Relaxed point defects in Mg3HgTe4 (P-43m)

Each is one defect in a periodic cell, named by the atoms that it adds and removes. Nearby atoms may have rearranged, and its site needn't be the most stable one. Unless it was free, the lattice is the bulk crystal's, which may come from another functional.

One interstitial Se atom (Hg6Mg18SeTe24, charge -2), relaxed in r2SCAN+rVV10:
49
Lattice="6.459 -6.459 6.459 6.459 -6.459 -6.459 6.459 12.9179 0" pbc="T T T"
Te 7.763 -5.195 -5.152
Te 11.194 4.672 -4.915
Te 8.22 1.507 -4.615
Se 9.715 -3.31 -3.297
Mg 9.85 6.517 -3.319
Mg 9.652 -6.075 -3.191
Mg 6.914 -3.303 -3.214
Mg 12.503 -3.236 -3.186
Mg 9.781 -0.389 -3.174
Mg 6.444 3.195 -3.229
Mg 12.925 3.235 -3.244
Te 8.224 4.842 -1.804
Te 8.15 -8.043 -1.685
Te 4.96 -4.762 -1.677
Te 14.445 -1.731 -1.689
Te 11.274 1.577 -1.671
Te 4.737 1.75 -1.548
Te 11.587 -5.152 -1.282
Te 7.882 -1.392 -1.317
Mg 9.73 -3.273 -0.288
Hg 6.689 6.703 -0.307
Mg 9.778 -9.646 -0.049
Hg 6.507 -6.453 -0.005
Mg 16.008 -3.381 -0.033
Mg 3.389 -3.1 -0.039
Hg 12.918 -0.037 -0.007
Mg 9.632 3.173 -0.044
Hg 6.31 0.224 0.245
Hg 13.179 -6.766 0.282
Mg 3.242 3.186 0.42
Te 5.156 5.13 1.346
Te 14.625 1.622 1.547
Te 8.189 8.244 1.544
Te 8.174 -4.786 1.597
Te 11.243 -1.699 1.59
Te 11.231 4.83 1.551
Te 11.372 -8.295 1.817
Te 4.744 -1.527 1.82
Te 8.048 1.795 1.811
Mg 12.92 3.215 3.046
Mg 9.534 6.394 3.131
Mg 9.792 -6.423 3.203
Mg 6.499 -3.218 3.223
Mg 9.632 -0.063 3.206
Te 14.62 4.714 4.627
Te 11.17 8.057 4.641
Te 11.245 1.712 4.651
Te 8.245 -1.809 4.899
Hg 12.693 6.162 6.104

One interstitial Se atom (Hg6Mg18SeTe24), loosely relaxed in r2SCAN+rVV10:
49
Lattice="6.459 -6.459 6.459 6.459 -6.459 -6.459 6.459 12.9179 0" pbc="T T T"
Te 6.992 -4.623 -5.896
Te 11.331 -1.498 -4.827
Te 8.088 1.674 -4.679
Te 11.188 4.588 -4.692
Se 8.862 -4.269 -3.994
Mg 6.575 -3.182 -3.264
Mg 12.864 -3.156 -3.199
Mg 9.737 0.042 -3.151
Mg 9.783 6.512 -3.22
Mg 9.82 -6.436 -3.068
Mg 13.012 3.152 -3.141
Mg 6.432 3.292 -3.128
Te 1.821 -1.82 -1.806
Te 4.98 -4.821 -1.666
Te 8.139 -8.068 -1.614
Te 14.595 -1.649 -1.628
Te 8.07 -1.508 -1.55
Te 8.17 4.879 -1.64
Te 11.379 -4.763 -1.473
Te 11.348 1.632 -1.543
Te 4.768 1.761 -1.498
Mg 9.788 -9.622 0.016
Mg 3.403 -3.258 -0.002
Mg 16.081 -3.335 -0.003
Mg 9.68 -3.144 0.028
Mg 9.729 3.275 0.008
Hg 6.554 6.509 0.01
Hg 6.531 12.092 0.016
Hg 12.99 -6.453 0.12
Hg 6.551 -6.432 0.064
Hg 12.982 -0.054 0.057
Hg 6.497 0.144 0.066
Mg 3.131 3.286 0.159
Te 4.825 -1.538 1.65
Te 14.668 1.622 1.596
Te 11.339 4.838 1.649
Te 8.202 8.149 1.633
Te 8.088 -4.709 1.696
Te 11.283 -1.596 1.701
Te 8.121 1.771 1.699
Te 11.259 -7.984 1.752
Mg 12.952 3.145 3.138
Mg 9.71 0.099 3.238
Mg 9.706 6.434 3.222
Mg 9.704 -6.284 3.288
Mg 6.446 -3.11 3.286
Te 4.802 -4.788 4.767
Te 8.147 -1.517 4.839
Te 11.342 1.672 4.835

One interstitial Se atom (Hg6Mg18SeTe24, charge +2), loosely relaxed in r2SCAN+rVV10:
49
Lattice="6.459 -6.459 6.459 6.459 -6.459 -6.459 6.459 12.9179 0" pbc="T T T"
Se 8.211 -4.225 -4.668
Te 11.381 -1.471 -4.706
Te 7.934 1.566 -4.739
Te 11.05 4.397 -4.526
Mg 9.561 -6.198 -3.337
Mg 12.951 -3.173 -3.192
Mg 6.384 -3.006 -3.179
Mg 9.69 0.102 -3.17
Mg 9.742 6.549 -3.211
Mg 6.468 3.281 -3.132
Mg 13.003 3.034 -3.017
Te 8.15 -8.012 -1.738
Te 4.993 -4.857 -1.673
Te 11.193 -4.709 -1.674
Te 11.356 -10.942 -1.615
Te 14.674 -1.683 -1.592
Te 8.122 -1.575 -1.603
Te 8.217 4.843 -1.629
Te 11.3 1.569 -1.455
Te 4.8 1.799 -1.478
Hg 6.578 -6.498 0.043
Hg 12.74 -6.405 -0.026
Mg 16.008 -3.482 0.023
Mg 3.434 -3.346 0.03
Hg 12.906 -0.214 0.021
Hg 6.548 0.116 -0.005
Hg 6.412 11.128 0.029
Mg 9.603 -9.477 0.125
Mg 9.669 -3.171 0.057
Mg 9.731 3.264 0.082
Mg 3.295 3.526 0.09
Hg 6.639 6.434 0.06
Te 14.635 1.53 1.505
Te 4.69 -1.405 1.554
Te 8.006 -4.688 1.689
Te 11.255 -1.657 1.743
Te 8.132 1.696 1.707
Te 11.374 4.842 1.688
Te 11.141 -7.909 1.764
Te 8.277 8.097 1.757
Mg 12.894 2.987 3.046
Mg 6.455 -2.867 3.101
Mg 9.72 0.063 3.283
Mg 9.835 6.413 3.346
Mg 9.623 -6.165 3.362
Te 14.769 4.47 4.552
Te 8.059 -1.493 4.88
Te 11.382 1.599 4.901
Te 7.217 -5.418 6.11

One interstitial Se atom (Hg6Mg18SeTe24, charge -1, atomic moments summing to 0.6 μB), loosely relaxed in r2SCAN+rVV10:
49
Lattice="6.459 -6.459 6.459 6.459 -6.459 -6.459 6.459 12.9179 0" pbc="T T T"
Te 7.621 -5.318 -5.25
Te 11.211 4.695 -4.884
Te 8.185 1.616 -4.639
Se 9.388 -3.649 -3.621
Mg 9.607 -6.233 -3.27
Mg 6.776 -3.341 -3.289
Mg 9.822 6.506 -3.276
Mg 12.702 -3.234 -3.199
Mg 9.793 -0.119 -3.162
Mg 6.462 3.255 -3.163
Mg 12.967 3.271 -3.234
Te 4.949 -4.775 -1.661
Te 14.52 -1.699 -1.677
Te 8.204 4.876 -1.7
Te 8.161 -8.043 -1.647
Te 11.341 1.654 -1.627
Te 4.795 1.708 -1.546
Te 11.472 -4.992 -1.39
Te 8.038 -1.482 -1.44
Mg 9.731 -3.244 -0.058
Hg 6.636 6.623 -0.087
Mg 9.77 -9.643 -0.006
Hg 6.512 -6.439 0.014
Mg 16.06 -3.344 -0.03
Mg 3.393 -3.123 -0.023
Hg 12.952 -0.041 -0.01
Mg 9.689 3.225 -0.015
Hg 13.111 -6.556 0.208
Hg 6.489 0.175 0.15
Mg 3.15 3.118 0.251
Te 5.016 5.021 1.484
Te 14.638 1.606 1.565
Te 11.286 4.832 1.606
Te 8.201 8.25 1.585
Te 8.148 -4.797 1.668
Te 11.293 -1.645 1.651
Te 4.819 -1.514 1.733
Te 11.388 -8.202 1.75
Te 8.132 1.761 1.784
Mg 12.924 3.151 3.085
Mg 9.58 6.414 3.133
Mg 9.801 -6.426 3.221
Mg 6.488 -3.183 3.237
Mg 9.679 -0.043 3.264
Te 14.65 4.679 4.619
Te 11.165 8.1 4.653
Te 11.292 1.665 4.753
Te 8.178 -1.727 4.907
Hg 12.552 6.004 5.907

One interstitial Se atom (Hg6Mg18SeTe24, charge +1, atomic moments summing to 0.6 μB), loosely relaxed in r2SCAN+rVV10:
49
Lattice="6.459 -6.459 6.459 6.459 -6.459 -6.459 6.459 12.9179 0" pbc="T T T"
Te 11.367 -1.513 -4.762
Te 8.011 1.591 -4.712
Te 11.109 4.462 -4.585
Se 8.46 -4.315 -4.409
Mg 9.657 -6.328 -3.246
Mg 12.9 -3.208 -3.193
Mg 6.534 -3.098 -3.172
Mg 9.708 0.03 -3.165
Mg 9.745 6.51 -3.213
Mg 13.017 3.067 -3.086
Mg 6.446 3.265 -3.146
Te 8.275 10.955 -1.81
Te 8.088 -8.006 -1.688
Te 4.966 -4.839 -1.682
Te 11.236 -4.761 -1.597
Te 14.612 -1.722 -1.589
Te 8.18 4.836 -1.638
Te 8.113 -1.546 -1.532
Te 11.317 1.578 -1.525
Te 4.744 1.765 -1.536
Mg 9.638 -9.54 0.023
Hg 12.824 -6.418 0.048
Mg 16.063 -3.44 0.017
Mg 3.407 -3.331 0.032
Hg 12.923 -0.143 0.027
Hg 6.489 0.164 -0.006
Mg 9.733 3.246 0.028
Hg 6.576 6.461 0.004
Hg 6.523 -6.432 0.058
Mg 9.664 -3.196 0.071
Mg 3.228 3.424 0.112
Hg 6.464 11.715 0.092
Te 14.65 1.551 1.528
Te 4.761 -1.463 1.57
Te 11.238 -8.049 1.728
Te 8.058 -4.753 1.73
Te 11.264 -1.645 1.719
Te 8.12 1.722 1.684
Te 11.371 4.793 1.654
Te 8.22 8.074 1.687
Mg 12.943 3.036 3.101
Mg 6.459 -2.97 3.157
Mg 9.705 0.068 3.241
Mg 9.716 6.313 3.241
Mg 9.662 -6.353 3.33
Te 4.655 -4.557 4.608
Te 11.35 1.614 4.85
Te 8.089 -1.483 4.86
Te 7.006 -4.957 6.276
